Relaxed surfaces of Ir8Al8RhHg (P4/nmm)

Miller indices refer to the conventional cell with roughly a = 3.0 Å, c = 56.1 Å. A slab's termination, or an adsorbate's site, needn't be the most stable one. Unless it was free, the lattice is the bulk crystal's, which may come from another functional.

A (001) slab (16 Al, 2 Hg, 16 Ir and 2 Rh atoms), relaxed in RPBE:
36
Lattice="3.0205 0 0 0 3.0205 0 0 0 68.7655" pbc="T T F"
Hg 2.265 2.265 7.187
Rh 0.755 0.755 9.228
Al 2.265 2.265 10.593
Ir 0.755 0.755 12.205
Al 2.265 2.265 13.672
Ir 0.755 0.755 15.233
Al 2.265 2.265 16.733
Ir 0.755 0.755 18.266
Al 2.265 2.265 19.779
Ir 0.755 0.755 21.301
Al 2.265 2.265 22.822
Ir 0.755 0.755 24.336
Al 2.265 2.265 25.866
Ir 0.755 0.755 27.367
Al 2.265 2.265 28.92
Ir 0.755 0.755 30.385
Al 2.265 2.265 31.994
Ir 0.755 0.755 33.388
Ir 2.265 2.265 35.377
Al 0.755 0.755 36.772
Ir 2.265 2.265 38.381
Al 0.755 0.755 39.846
Ir 2.265 2.265 41.399
Al 0.755 0.755 42.9
Ir 2.265 2.265 44.43
Al 0.755 0.755 45.943
Ir 2.265 2.265 47.464
Al 0.755 0.755 48.987
Ir 2.265 2.265 50.5
Al 0.755 0.755 52.033
Ir 2.265 2.265 53.533
Al 0.755 0.755 55.094
Ir 2.265 2.265 56.56
Al 0.755 0.755 58.172
Rh 2.265 2.265 59.537
Hg 0.755 0.755 61.578

A (001) slab with O added as an adsorbate (64 Al, 8 Hg, 64 Ir, 1 O and 8 Rh atoms), relaxed in RPBE with the first 136 atoms held:
145
Lattice="6.041 0 0 0 6.041 0 0 0 68.7655" pbc="T T F"
Hg 2.265 2.265 5.937
Hg 5.286 2.265 5.937
Hg 2.265 5.286 5.937
Hg 5.286 5.286 5.937
Rh 0.755 0.755 7.978
Rh 3.776 0.755 7.978
Rh 0.755 3.776 7.978
Rh 3.776 3.776 7.978
Al 2.265 2.265 9.343
Al 5.286 2.265 9.343
Al 2.265 5.286 9.343
Al 5.286 5.286 9.343
Ir 0.755 0.755 10.955
Ir 3.776 0.755 10.955
Ir 0.755 3.776 10.955
Ir 3.776 3.776 10.955
Al 2.265 2.265 12.422
Al 5.286 2.265 12.422
Al 2.265 5.286 12.422
Al 5.286 5.286 12.422
Ir 0.755 0.755 13.983
Ir 3.776 0.755 13.983
Ir 0.755 3.776 13.983
Ir 3.776 3.776 13.983
Al 2.265 2.265 15.483
Al 5.286 2.265 15.483
Al 2.265 5.286 15.483
Al 5.286 5.286 15.483
Ir 0.755 0.755 17.016
Ir 3.776 0.755 17.016
Ir 0.755 3.776 17.016
Ir 3.776 3.776 17.016
Al 2.265 2.265 18.529
Al 5.286 2.265 18.529
Al 2.265 5.286 18.529
Al 5.286 5.286 18.529
Ir 0.755 0.755 20.051
Ir 3.776 0.755 20.051
Ir 0.755 3.776 20.051
Ir 3.776 3.776 20.051
Al 2.265 2.265 21.572
Al 5.286 2.265 21.572
Al 2.265 5.286 21.572
Al 5.286 5.286 21.572
Ir 0.755 0.755 23.086
Ir 3.776 0.755 23.086
Ir 0.755 3.776 23.086
Ir 3.776 3.776 23.086
Al 2.265 2.265 24.616
Al 5.286 2.265 24.616
Al 2.265 5.286 24.616
Al 5.286 5.286 24.616
Ir 0.755 0.755 26.117
Ir 3.776 0.755 26.117
Ir 0.755 3.776 26.117
Ir 3.776 3.776 26.117
Al 2.265 2.265 27.67
Al 5.286 2.265 27.67
Al 2.265 5.286 27.67
Al 5.286 5.286 27.67
Ir 0.755 0.755 29.135
Ir 3.776 0.755 29.135
Ir 0.755 3.776 29.135
Ir 3.776 3.776 29.135
Al 2.265 2.265 30.744
Al 5.286 2.265 30.744
Al 2.265 5.286 30.744
Al 5.286 5.286 30.744
Ir 0.755 0.755 32.138
Ir 3.776 0.755 32.138
Ir 0.755 3.776 32.138
Ir 3.776 3.776 32.138
Ir 2.265 2.265 34.127
Ir 5.286 2.265 34.127
Ir 2.265 5.286 34.127
Ir 5.286 5.286 34.127
Al 0.755 0.755 35.522
Al 3.776 0.755 35.522
Al 0.755 3.776 35.522
Al 3.776 3.776 35.522
Ir 2.265 2.265 37.131
Ir 5.286 2.265 37.131
Ir 2.265 5.286 37.131
Ir 5.286 5.286 37.131
Al 0.755 0.755 38.596
Al 3.776 0.755 38.596
Al 0.755 3.776 38.596
Al 3.776 3.776 38.596
Ir 2.265 2.265 40.149
Ir 5.286 2.265 40.149
Ir 2.265 5.286 40.149
Ir 5.286 5.286 40.149
Al 0.755 0.755 41.65
Al 3.776 0.755 41.65
Al 0.755 3.776 41.65
Al 3.776 3.776 41.65
Ir 2.265 2.265 43.18
Ir 5.286 2.265 43.18
Ir 2.265 5.286 43.18
Ir 5.286 5.286 43.18
Al 0.755 0.755 44.693
Al 3.776 0.755 44.693
Al 0.755 3.776 44.693
Al 3.776 3.776 44.693
Ir 2.265 2.265 46.214
Ir 5.286 2.265 46.214
Ir 2.265 5.286 46.214
Ir 5.286 5.286 46.214
Al 0.755 0.755 47.737
Al 3.776 0.755 47.737
Al 0.755 3.776 47.737
Al 3.776 3.776 47.737
Ir 2.265 2.265 49.25
Ir 5.286 2.265 49.25
Ir 2.265 5.286 49.25
Ir 5.286 5.286 49.25
Al 0.755 0.755 50.783
Al 3.776 0.755 50.783
Al 0.755 3.776 50.783
Al 3.776 3.776 50.783
Ir 2.265 2.265 52.283
Ir 5.286 2.265 52.283
Ir 2.265 5.286 52.283
Ir 5.286 5.286 52.283
Al 0.755 0.755 53.844
Al 3.776 0.755 53.844
Al 0.755 3.776 53.844
Al 3.776 3.776 53.844
Ir 2.265 2.265 55.31
Ir 5.286 2.265 55.31
Ir 2.265 5.286 55.31
Ir 5.286 5.286 55.31
Al 0.755 0.755 56.922
Al 3.776 0.755 56.922
Al 0.755 3.776 56.922
Al 3.776 3.776 56.922
Rh 2.232 2.265 58.308
Rh 5.32 2.265 58.308
Rh 2.275 5.286 58.261
Rh 5.277 5.286 58.261
Hg 3.776 0.748 60.251
Hg 3.776 3.783 60.251
Hg 0.755 0.839 60.41
Hg 0.755 3.692 60.41
O 0.755 5.286 61.805

A (001) slab with O added as an adsorbate (64 Al, 8 Hg, 64 Ir, 1 O and 8 Rh atoms), relaxed in RPBE with the first 136 atoms held:
145
Lattice="6.041 0 0 0 6.041 0 0 0 68.7655" pbc="T T F"
Hg 2.265 2.265 5.937
Hg 5.286 2.265 5.937
Hg 2.265 5.286 5.937
Hg 5.286 5.286 5.937
Rh 0.755 0.755 7.978
Rh 3.776 0.755 7.978
Rh 0.755 3.776 7.978
Rh 3.776 3.776 7.978
Al 2.265 2.265 9.343
Al 5.286 2.265 9.343
Al 2.265 5.286 9.343
Al 5.286 5.286 9.343
Ir 0.755 0.755 10.955
Ir 3.776 0.755 10.955
Ir 0.755 3.776 10.955
Ir 3.776 3.776 10.955
Al 2.265 2.265 12.422
Al 5.286 2.265 12.422
Al 2.265 5.286 12.422
Al 5.286 5.286 12.422
Ir 0.755 0.755 13.983
Ir 3.776 0.755 13.983
Ir 0.755 3.776 13.983
Ir 3.776 3.776 13.983
Al 2.265 2.265 15.483
Al 5.286 2.265 15.483
Al 2.265 5.286 15.483
Al 5.286 5.286 15.483
Ir 0.755 0.755 17.016
Ir 3.776 0.755 17.016
Ir 0.755 3.776 17.016
Ir 3.776 3.776 17.016
Al 2.265 2.265 18.529
Al 5.286 2.265 18.529
Al 2.265 5.286 18.529
Al 5.286 5.286 18.529
Ir 0.755 0.755 20.051
Ir 3.776 0.755 20.051
Ir 0.755 3.776 20.051
Ir 3.776 3.776 20.051
Al 2.265 2.265 21.572
Al 5.286 2.265 21.572
Al 2.265 5.286 21.572
Al 5.286 5.286 21.572
Ir 0.755 0.755 23.086
Ir 3.776 0.755 23.086
Ir 0.755 3.776 23.086
Ir 3.776 3.776 23.086
Al 2.265 2.265 24.616
Al 5.286 2.265 24.616
Al 2.265 5.286 24.616
Al 5.286 5.286 24.616
Ir 0.755 0.755 26.117
Ir 3.776 0.755 26.117
Ir 0.755 3.776 26.117
Ir 3.776 3.776 26.117
Al 2.265 2.265 27.67
Al 5.286 2.265 27.67
Al 2.265 5.286 27.67
Al 5.286 5.286 27.67
Ir 0.755 0.755 29.135
Ir 3.776 0.755 29.135
Ir 0.755 3.776 29.135
Ir 3.776 3.776 29.135
Al 2.265 2.265 30.744
Al 5.286 2.265 30.744
Al 2.265 5.286 30.744
Al 5.286 5.286 30.744
Ir 0.755 0.755 32.138
Ir 3.776 0.755 32.138
Ir 0.755 3.776 32.138
Ir 3.776 3.776 32.138
Ir 2.265 2.265 34.127
Ir 5.286 2.265 34.127
Ir 2.265 5.286 34.127
Ir 5.286 5.286 34.127
Al 0.755 0.755 35.522
Al 3.776 0.755 35.522
Al 0.755 3.776 35.522
Al 3.776 3.776 35.522
Ir 2.265 2.265 37.131
Ir 5.286 2.265 37.131
Ir 2.265 5.286 37.131
Ir 5.286 5.286 37.131
Al 0.755 0.755 38.596
Al 3.776 0.755 38.596
Al 0.755 3.776 38.596
Al 3.776 3.776 38.596
Ir 2.265 2.265 40.149
Ir 5.286 2.265 40.149
Ir 2.265 5.286 40.149
Ir 5.286 5.286 40.149
Al 0.755 0.755 41.65
Al 3.776 0.755 41.65
Al 0.755 3.776 41.65
Al 3.776 3.776 41.65
Ir 2.265 2.265 43.18
Ir 5.286 2.265 43.18
Ir 2.265 5.286 43.18
Ir 5.286 5.286 43.18
Al 0.755 0.755 44.693
Al 3.776 0.755 44.693
Al 0.755 3.776 44.693
Al 3.776 3.776 44.693
Ir 2.265 2.265 46.214
Ir 5.286 2.265 46.214
Ir 2.265 5.286 46.214
Ir 5.286 5.286 46.214
Al 0.755 0.755 47.737
Al 3.776 0.755 47.737
Al 0.755 3.776 47.737
Al 3.776 3.776 47.737
Ir 2.265 2.265 49.25
Ir 5.286 2.265 49.25
Ir 2.265 5.286 49.25
Ir 5.286 5.286 49.25
Al 0.755 0.755 50.783
Al 3.776 0.755 50.783
Al 0.755 3.776 50.783
Al 3.776 3.776 50.783
Ir 2.265 2.265 52.283
Ir 5.286 2.265 52.283
Ir 2.265 5.286 52.283
Ir 5.286 5.286 52.283
Al 0.755 0.755 53.844
Al 3.776 0.755 53.844
Al 0.755 3.776 53.844
Al 3.776 3.776 53.844
Ir 2.265 2.265 55.31
Ir 5.286 2.265 55.31
Ir 2.265 5.286 55.31
Ir 5.286 5.286 55.31
Al 0.755 0.755 56.922
Al 3.776 0.755 56.922
Al 0.755 3.776 56.922
Al 3.776 3.776 56.922
Rh 2.265 5.286 58.235
Rh 2.268 2.265 58.286
Rh 5.291 2.262 58.313
Rh 5.284 5.284 58.286
Hg 0.718 0.793 60.322
Hg 3.81 0.782 60.315
Hg 0.721 3.732 60.316
Hg 3.813 3.742 60.313
O 2.22 5.288 61.286

A (001) slab with O2H added as an adsorbate (64 Al, 1 H, 8 Hg, 64 Ir, 2 O and 8 Rh atoms), relaxed in RPBE with the first 136 atoms held:
147
Lattice="6.041 0 0 0 6.041 0 0 0 68.7655" pbc="T T F"
Hg 2.265 2.265 5.937
Hg 5.286 2.265 5.937
Hg 2.265 5.286 5.937
Hg 5.286 5.286 5.937
Rh 0.755 0.755 7.978
Rh 3.776 0.755 7.978
Rh 0.755 3.776 7.978
Rh 3.776 3.776 7.978
Al 2.265 2.265 9.343
Al 5.286 2.265 9.343
Al 2.265 5.286 9.343
Al 5.286 5.286 9.343
Ir 0.755 0.755 10.955
Ir 3.776 0.755 10.955
Ir 0.755 3.776 10.955
Ir 3.776 3.776 10.955
Al 2.265 2.265 12.422
Al 5.286 2.265 12.422
Al 2.265 5.286 12.422
Al 5.286 5.286 12.422
Ir 0.755 0.755 13.983
Ir 3.776 0.755 13.983
Ir 0.755 3.776 13.983
Ir 3.776 3.776 13.983
Al 2.265 2.265 15.483
Al 5.286 2.265 15.483
Al 2.265 5.286 15.483
Al 5.286 5.286 15.483
Ir 0.755 0.755 17.016
Ir 3.776 0.755 17.016
Ir 0.755 3.776 17.016
Ir 3.776 3.776 17.016
Al 2.265 2.265 18.529
Al 5.286 2.265 18.529
Al 2.265 5.286 18.529
Al 5.286 5.286 18.529
Ir 0.755 0.755 20.051
Ir 3.776 0.755 20.051
Ir 0.755 3.776 20.051
Ir 3.776 3.776 20.051
Al 2.265 2.265 21.572
Al 5.286 2.265 21.572
Al 2.265 5.286 21.572
Al 5.286 5.286 21.572
Ir 0.755 0.755 23.086
Ir 3.776 0.755 23.086
Ir 0.755 3.776 23.086
Ir 3.776 3.776 23.086
Al 2.265 2.265 24.616
Al 5.286 2.265 24.616
Al 2.265 5.286 24.616
Al 5.286 5.286 24.616
Ir 0.755 0.755 26.117
Ir 3.776 0.755 26.117
Ir 0.755 3.776 26.117
Ir 3.776 3.776 26.117
Al 2.265 2.265 27.67
Al 5.286 2.265 27.67
Al 2.265 5.286 27.67
Al 5.286 5.286 27.67
Ir 0.755 0.755 29.135
Ir 3.776 0.755 29.135
Ir 0.755 3.776 29.135
Ir 3.776 3.776 29.135
Al 2.265 2.265 30.744
Al 5.286 2.265 30.744
Al 2.265 5.286 30.744
Al 5.286 5.286 30.744
Ir 0.755 0.755 32.138
Ir 3.776 0.755 32.138
Ir 0.755 3.776 32.138
Ir 3.776 3.776 32.138
Ir 2.265 2.265 34.127
Ir 5.286 2.265 34.127
Ir 2.265 5.286 34.127
Ir 5.286 5.286 34.127
Al 0.755 0.755 35.522
Al 3.776 0.755 35.522
Al 0.755 3.776 35.522
Al 3.776 3.776 35.522
Ir 2.265 2.265 37.131
Ir 5.286 2.265 37.131
Ir 2.265 5.286 37.131
Ir 5.286 5.286 37.131
Al 0.755 0.755 38.596
Al 3.776 0.755 38.596
Al 0.755 3.776 38.596
Al 3.776 3.776 38.596
Ir 2.265 2.265 40.149
Ir 5.286 2.265 40.149
Ir 2.265 5.286 40.149
Ir 5.286 5.286 40.149
Al 0.755 0.755 41.65
Al 3.776 0.755 41.65
Al 0.755 3.776 41.65
Al 3.776 3.776 41.65
Ir 2.265 2.265 43.18
Ir 5.286 2.265 43.18
Ir 2.265 5.286 43.18
Ir 5.286 5.286 43.18
Al 0.755 0.755 44.693
Al 3.776 0.755 44.693
Al 0.755 3.776 44.693
Al 3.776 3.776 44.693
Ir 2.265 2.265 46.214
Ir 5.286 2.265 46.214
Ir 2.265 5.286 46.214
Ir 5.286 5.286 46.214
Al 0.755 0.755 47.737
Al 3.776 0.755 47.737
Al 0.755 3.776 47.737
Al 3.776 3.776 47.737
Ir 2.265 2.265 49.25
Ir 5.286 2.265 49.25
Ir 2.265 5.286 49.25
Ir 5.286 5.286 49.25
Al 0.755 0.755 50.783
Al 3.776 0.755 50.783
Al 0.755 3.776 50.783
Al 3.776 3.776 50.783
Ir 2.265 2.265 52.283
Ir 5.286 2.265 52.283
Ir 2.265 5.286 52.283
Ir 5.286 5.286 52.283
Al 0.755 0.755 53.844
Al 3.776 0.755 53.844
Al 0.755 3.776 53.844
Al 3.776 3.776 53.844
Ir 2.265 2.265 55.31
Ir 5.286 2.265 55.31
Ir 2.265 5.286 55.31
Ir 5.286 5.286 55.31
Al 0.755 0.755 56.922
Al 3.776 0.755 56.922
Al 0.755 3.776 56.922
Al 3.776 3.776 56.922
Rh 2.248 2.265 58.284
Rh 5.306 2.265 58.294
Rh 2.257 5.286 58.278
Rh 5.293 5.286 58.279
Hg 0.751 0.788 60.342
Hg 3.771 0.75 60.251
Hg 0.751 3.742 60.342
Hg 3.771 3.781 60.251
O 0.913 5.286 62.203
O 5.781 5.286 63.097
H 0.196 5.286 63.96
